Relaxed surfaces of ZrFeCo (Imma)

Miller indices refer to the conventional cell with roughly a = 4.9 Å, b = 5.0 Å, c = 7.0 Å. A slab's termination, or an adsorbate's site, needn't be the most stable one. Unless it was free, the lattice is the bulk crystal's, which may come from another functional.

A (011) slab (12 Co, 12 Fe and 12 Zr atoms, net moment 35.8 μB), relaxed in r2SCAN with the first 16 atoms held:
36
Lattice="4.9464 0 0 0.0788 8.5214 0 0 0 27.3383" pbc="T T F"
Zr 2.186 4.074 11.613
Zr 4.699 8.335 11.613
Co 2.15 1.228 12.136
Co 4.662 5.489 12.136
Zr 4.626 2.642 12.66
Zr 2.192 6.903 12.66
Co 0.823 0.47 14.193
Fe 3.296 0.47 14.193
Fe 2.079 2.6 14.193
Fe 0.862 4.731 14.193
Co 3.335 4.731 14.193
Fe 4.591 6.861 14.193
Zr 4.478 2.558 15.726
Zr 2.044 6.819 15.726
Co 2.008 3.972 16.249
Co 4.52 8.233 16.249
Zr 2.334 1.352 7.688
Co 4.767 2.608 8.141
Co 2.418 7.184 8.141
Zr 2.128 4.374 8.517
Zr 4.888 8.101 8.545
Fe 0.972 1.979 10.081
Co 3.434 1.97 10.054
Fe 4.671 4.122 10.092
Co 1.033 6.217 10.104
Fe 3.504 6.225 10.105
Fe 2.299 8.384 10.125
Zr 1.965 1.121 16.699
Zr 4.466 5.369 17.03
Fe 3.197 3.173 18.243
Fe 4.377 1.096 18.27
Co 0.739 3.105 18.285
Fe 1.961 5.335 18.297
Fe 0.677 7.531 18.255
Co 3.077 7.567 18.273
Zr 1.905 1.08 19.664

A (011) slab (6 Co, 6 Fe and 6 Zr atoms, net moment 17.8 μB), relaxed in r2SCAN with the first 6 atoms held:
18
Lattice="4.9068 0 0 2.4534 4.295 0 0 0 25.8053" pbc="T T F"
Fe 1.227 1.857 11.613
Fe 3.68 1.857 11.613
Co 4.907 4.004 11.613
Zr 2.453 3.919 13.146
Co 4.907 2.476 13.669
Zr 2.453 1.032 14.193
Fe 1.234 0.594 7.58
Fe 3.673 0.594 7.58
Co 2.453 2.845 7.701
Zr 4.907 2.687 8.905
Co 2.453 1.199 9.578
Zr 2.453 4.078 10.09
Co 4.907 0.971 15.746
Fe 3.684 3.107 15.725
Fe 6.129 3.107 15.725
Zr 2.453 0.881 17.231
Co 2.453 3.652 17.759
Zr 4.907 2.309 18.236

A (110) slab (12 Co, 12 Fe and 12 Zr atoms, net moment 36.9 μB), relaxed in r2SCAN:
36
Lattice="6.8941 0 0 0 7.0949 0 0 0 25.6323" pbc="T T F"
Zr 4.324 4.23 7.717
Fe 5.142 1.593 8.439
Fe 1.794 4.992 8.436
Co 6.81 3.475 8.525
Co 3.639 6.847 8.6
Zr 2.345 2.139 9.023
Zr 6.197 6.127 9.223
Co 0.021 1.504 10.163
Fe 5.115 3.268 10.166
Co 3.429 4.983 10.168
Fe 1.75 6.784 10.214
Zr 4.288 0.599 11.018
Zr 0.889 4.08 10.995
Fe 1.709 1.436 11.939
Co 3.418 3.214 11.916
Fe 5.181 5.004 11.923
Co 6.888 6.761 11.932
Zr 6.013 2.334 12.807
Zr 2.566 5.842 12.826
Co 3.441 1.415 13.7
Fe 1.734 3.172 13.709
Co 6.865 4.962 13.717
Fe 5.156 6.74 13.693
Zr 0.841 0.482 14.615
Zr 4.336 4.096 14.637
Fe 5.197 1.392 15.418
Co 6.876 3.193 15.464
Fe 1.668 4.908 15.466
Co 3.468 6.672 15.469
Zr 2.75 2.049 16.409
Zr 5.792 6.037 16.61
Co 0.192 1.329 17.032
Co 3.363 4.701 17.107
Fe 5.241 3.184 17.196
Fe 1.695 6.583 17.193
Zr 0.877 3.946 17.915

A (013) slab (20 Co, 20 Fe and 20 Zr atoms, net moment 61 μB), relaxed in r2SCAN:
60
Lattice="4.9068 0 0 0 16.8486 0 0 0 25.4842" pbc="T T F"
Co 0 14.344 7.861
Zr 2.453 10.61 8.247
Zr 0 2.108 8.277
Co 2.453 3.739 8.645
Co 0 12.117 8.552
Zr 0 5.22 8.731
Fe 1.225 7.966 8.651
Fe 3.682 7.966 8.651
Zr 2.453 13.704 8.707
Fe 1.232 16.374 8.666
Fe 3.675 16.374 8.666
Co 0 9.863 9.518
Co 2.453 1.4 9.553
Zr 2.453 5.971 10.356
Zr 0 14.398 10.413
Fe 1.21 3.275 10.612
Fe 3.697 3.275 10.612
Co 0 7.505 10.628
Fe 1.248 11.702 10.636
Fe 3.658 11.702 10.636
Co 2.453 15.933 10.694
Zr 2.453 9.028 10.886
Zr 0 0.609 10.95
Co 0 5.156 11.62
Co 2.453 13.58 11.668
Zr 2.453 1.316 12.533
Zr 0 9.74 12.496
Co 0 2.821 12.742
Fe 1.227 7.033 12.71
Fe 3.68 7.033 12.71
Co 2.453 11.245 12.742
Fe 1.227 15.458 12.774
Fe 3.68 15.458 12.774
Zr 2.453 4.326 12.952
Zr 0 12.75 12.989
Co 2.453 8.91 13.816
Co 0 0.485 13.864
Zr 0 5.033 14.534
Zr 2.453 13.462 14.598
Co 2.453 6.558 14.791
Fe 1.248 10.788 14.848
Fe 3.658 10.788 14.848
Fe 1.21 2.367 14.872
Fe 3.697 2.367 14.872
Co 0 14.985 14.856
Zr 0 8.092 15.071
Zr 2.453 16.52 15.128
Co 2.453 4.242 15.931
Co 0 12.628 15.967
Zr 0 0.422 16.753
Co 2.453 1.902 16.839
Fe 1.232 6.117 16.819
Fe 3.675 6.117 16.819
Zr 2.453 8.786 16.777
Fe 1.225 14.525 16.834
Fe 3.682 14.525 16.834
Co 0 10.373 16.932
Zr 0 3.534 17.207
Zr 2.453 11.881 17.237
Co 0 8.146 17.623

A (121) slab (20 Co, 20 Fe and 20 Zr atoms, net moment 61.3 μB), relaxed in r2SCAN:
60
Lattice="4.9464 0 0 -0.2052 16.2463 0 0 0 25.786" pbc="T T F"
Fe -0.019 14 7.654
Zr 0.242 1.925 8.249
Zr 2.467 10.294 8.258
Co -0.113 11.841 8.602
Co 2.582 3.533 8.66
Fe 1.241 7.71 8.657
Co 1.071 15.786 8.727
Fe 3.576 15.795 8.709
Zr 0.148 5.006 8.827
Co 3.631 7.803 8.792
Zr 2.462 13.276 8.815
Fe 0.023 9.623 9.631
Fe 2.635 1.386 9.686
Zr 2.652 5.858 10.42
Zr 0.028 13.965 10.517
Fe 1.407 3.252 10.707
Co 3.909 3.278 10.678
Co 0.114 7.341 10.701
Co 1.305 11.42 10.699
Fe 3.746 11.416 10.73
Co 2.479 15.446 10.83
Zr 2.506 8.868 10.985
Zr 0.164 0.711 11.073
Fe 0.187 5.107 11.754
Fe 2.538 13.238 11.827
Zr 0.077 9.571 12.611
Zr 2.674 1.433 12.665
Co 1.405 6.973 12.813
Fe 3.876 6.961 12.843
Co 0.221 2.9 12.893
Co 2.591 11.023 12.893
Fe 1.306 15.084 12.943
Co 3.778 15.073 12.972
Zr 2.714 4.366 13.121
Zr 0.16 12.474 13.175
Fe 0.255 0.692 14.032
Fe 2.645 8.807 13.959
Zr 0.277 5.089 14.713
Zr 2.677 13.177 14.801
Co 2.704 6.6 14.956
Co 1.479 2.521 15.108
Fe 3.981 2.547 15.079
Fe 1.437 10.63 15.056
Co 3.877 10.626 15.087
Co 0.123 14.705 15.085
Zr 0.208 8.08 15.269
Zr 2.531 16.187 15.366
Fe 2.753 4.413 16.1
Fe 0.214 12.422 16.155
Zr 0.293 0.793 16.959
Zr 2.721 8.769 16.971
Co 1.552 14.242 16.994
Co 2.806 2.266 17.126
Fe 1.606 6.25 17.077
Co 4.112 6.259 17.059
Fe 3.941 14.335 17.129
Co 0.349 10.204 17.184
Zr 0.2 3.874 17.537
Zr 2.716 11.752 17.528
Fe 0.255 8.045 18.132

A (103) slab (20 Co, 20 Fe and 20 Zr atoms, net moment 61.1 μB), relaxed in r2SCAN:
60
Lattice="5.1245 0 0 0 16.2548 0 0 0 25.4055" pbc="T T F"
Fe 1.281 14.196 7.627
Zr 3.843 1.78 8.282
Zr 1.281 10.215 8.275
Fe 1.281 0.261 8.55
Fe 3.843 8.525 8.63
Zr 3.843 14.957 8.648
Co 2.673 4.374 8.743
Co 5.013 4.374 8.743
Zr 1.281 7.022 8.745
Co 2.566 12.538 8.667
Co 5.121 12.538 8.667
Fe 1.281 2.517 9.566
Fe 3.843 10.749 9.59
Zr 3.843 6.325 10.283
Zr 1.281 14.442 10.375
Co 2.587 0.74 10.56
Co 5.099 0.74 10.56
Fe 1.281 4.803 10.607
Co 0.018 8.911 10.568
Co 2.545 8.911 10.568
Fe 3.843 12.948 10.741
Zr 3.843 3.338 10.891
Zr 1.281 11.47 10.999
Fe 1.281 7.051 11.567
Fe 3.843 15.186 11.635
Zr 1.281 2.606 12.43
Zr 3.843 10.74 12.494
Fe 3.843 1.14 12.703
Co 2.566 5.202 12.655
Co 5.121 5.202 12.655
Fe 1.281 9.267 12.703
Co 2.566 13.332 12.75
Co 5.121 13.332 12.75
Zr 3.843 7.794 12.911
Zr 1.281 15.928 12.976
Fe 3.843 3.349 13.771
Fe 1.281 11.484 13.839
Zr 1.281 7.065 14.406
Zr 3.843 15.196 14.515
Fe 3.843 5.586 14.665
Co 2.587 1.54 14.846
Co 5.099 1.54 14.846
Co 0.018 9.623 14.837
Co 2.545 9.623 14.837
Fe 1.281 13.731 14.799
Zr 1.281 4.092 15.031
Zr 3.843 12.21 15.122
Fe 3.843 7.785 15.816
Fe 1.281 16.017 15.84
Co 2.566 5.996 16.739
Co 5.121 5.996 16.739
Zr 1.281 11.512 16.66
Co 2.673 14.16 16.662
Co 5.013 14.16 16.662
Zr 3.843 3.577 16.757
Fe 3.843 10.01 16.775
Fe 1.281 2.019 16.856
Zr 3.843 0.5 17.124
Zr 1.281 8.32 17.13
Fe 1.281 4.339 17.778

A (112) slab (10 Co, 10 Fe and 10 Zr atoms, net moment 29.2 μB), relaxed in r2SCAN with the first 12 atoms held:
30
Lattice="4.9464 0 0 -0.2208 7.0915 0 0 0 26.1308" pbc="T T F"
Co 2.576 3.321 11.218
Fe -0.008 6.867 11.218
Zr 2.539 5.944 12.442
Fe 1.43 1.511 12.453
Co 3.903 1.511 12.453
Zr 0.1 4.17 12.464
Fe 2.647 3.247 13.689
Co 0.063 6.792 13.689
Zr 2.754 0.55 14.935
Zr 0.248 2.323 14.913
Co 1.39 4.982 14.924
Fe 3.864 4.982 14.924
Zr -0.028 4.171 7.477
Zr 2.474 6.103 7.5
Fe 1.341 1.564 7.662
Co 3.815 1.593 7.747
Co -0.032 6.837 8.639
Fe 2.5 3.443 8.682
Fe 3.719 5.107 9.934
Co 1.245 5.151 9.938
Zr 2.64 0.686 10.005
Zr 0.133 2.489 9.991
Co 2.696 3.214 16.186
Fe 0.156 6.712 16.152
Fe 1.547 1.384 17.367
Co 4.036 1.382 17.357
Zr 0.269 3.998 17.426
Zr 2.707 5.932 17.496
Co 0.246 6.538 18.425
Fe 2.862 3.098 18.496

A (031) slab (28 Co, 28 Fe and 28 Zr atoms, net moment 84 μB), relaxed in r2SCAN:
84
Lattice="4.9068 0 0 0 21.3076 0 0 0 26.6063" pbc="T T F"
Co 0 20.436 7.74
Zr 2.453 5.266 7.883
Zr 0 15.877 7.95
Fe 1.229 7.89 8.488
Fe 3.678 7.89 8.488
Fe 1.214 18.521 8.466
Fe 3.693 18.521 8.466
Co 2.453 2.583 8.566
Co 0 13.233 8.594
Zr 0 10.515 8.893
Zr 2.453 21.094 8.869
Co 0 5.939 9.115
Zr 0 1.658 9.222
Zr 2.453 12.478 9.201
Co 2.453 16.633 9.195
Co 2.453 9.513 9.855
Fe 1.217 4.054 10.048
Fe 3.69 4.054 10.048
Co 0 20.052 10.029
Fe 1.239 14.748 10.117
Fe 3.668 14.748 10.117
Zr 2.453 6.55 10.626
Zr 0 17.194 10.702
Co 2.453 2.059 10.845
Co 0 12.746 10.873
Zr 0 8.288 10.966
Zr 2.453 18.907 11.056
Fe 1.223 0.116 11.611
Fe 3.683 0.116 11.611
Fe 1.231 10.791 11.57
Fe 3.676 10.791 11.57
Co 0 5.443 11.651
Co 2.453 16.113 11.737
Zr 0 2.594 12.22
Zr 2.453 13.263 12.248
Co 2.453 8.829 12.401
Co 0 19.455 12.486
Zr 2.453 4.282 12.716
Zr 0 14.94 12.791
Co 2.453 1.497 13.303
Fe 1.226 6.833 13.252
Fe 3.68 6.833 13.252
Co 0 12.151 13.303
Fe 1.226 17.469 13.354
Fe 3.68 17.469 13.354
Zr 0 9.361 13.815
Zr 2.453 20.02 13.891
Co 0 4.847 14.12
Co 2.453 15.473 14.205
Zr 0 0.4 14.386
Zr 2.453 11.038 14.358
Co 2.453 8.189 14.87
Fe 1.223 2.878 14.995
Fe 3.683 2.878 14.995
Fe 1.231 13.511 15.036
Fe 3.676 13.511 15.036
Co 0 18.859 14.955
Zr 2.453 5.395 15.551
Zr 0 16.014 15.64
Co 0 11.556 15.733
Co 2.453 0.936 15.761
Zr 0 7.108 15.904
Zr 2.453 17.752 15.981
Fe 1.239 9.554 16.489
Fe 3.668 9.554 16.489
Co 0 4.25 16.577
Fe 1.217 20.248 16.558
Fe 3.69 20.248 16.558
Co 2.453 14.789 16.751
Zr 0 1.336 17.384
Co 2.453 7.669 17.411
Zr 2.453 11.824 17.406
Co 0 18.363 17.491
Zr 2.453 3.208 17.737
Zr 0 13.787 17.713
Co 2.453 0.411 18.04
Co 0 11.069 18.012
Fe 1.214 5.781 18.14
Fe 3.693 5.781 18.14
Fe 1.229 16.412 18.118
Fe 3.678 16.412 18.118
Zr 0 8.425 18.657
Zr 2.453 19.036 18.723
Co 0 3.866 18.866

A (010) slab (10 Co, 10 Fe and 10 Zr atoms, net moment 30.2 μB), relaxed in r2SCAN with the first 12 atoms held:
30
Lattice="4.9068 0 0 0 6.8941 0 0 0 26.5302" pbc="T T F"
Co 0 0 11.343
Co 2.453 3.447 11.343
Fe 1.227 1.724 12.625
Fe 3.68 1.724 12.625
Zr 0 4.293 12.625
Zr 2.453 6.048 12.625
Co 0 0 13.906
Co 2.453 3.447 13.906
Zr 2.453 0.846 15.187
Zr 0 2.601 15.187
Fe 1.227 5.171 15.187
Fe 3.68 5.171 15.187
Zr 0 4.222 7.551
Zr 2.453 6.119 7.551
Fe 1.227 1.724 7.736
Fe 3.68 1.724 7.736
Co 2.453 3.519 8.712
Co 0 6.822 8.712
Zr 2.453 0.845 10.1
Zr 0 2.602 10.1
Fe 1.227 5.171 10.06
Fe 3.68 5.171 10.06
Co 2.453 3.477 16.434
Co 0 6.864 16.434
Fe 1.227 1.724 17.671
Fe 3.68 1.724 17.671
Zr 0 4.254 17.807
Zr 2.453 6.088 17.807
Co 0 0.046 18.787
Co 2.453 3.401 18.787
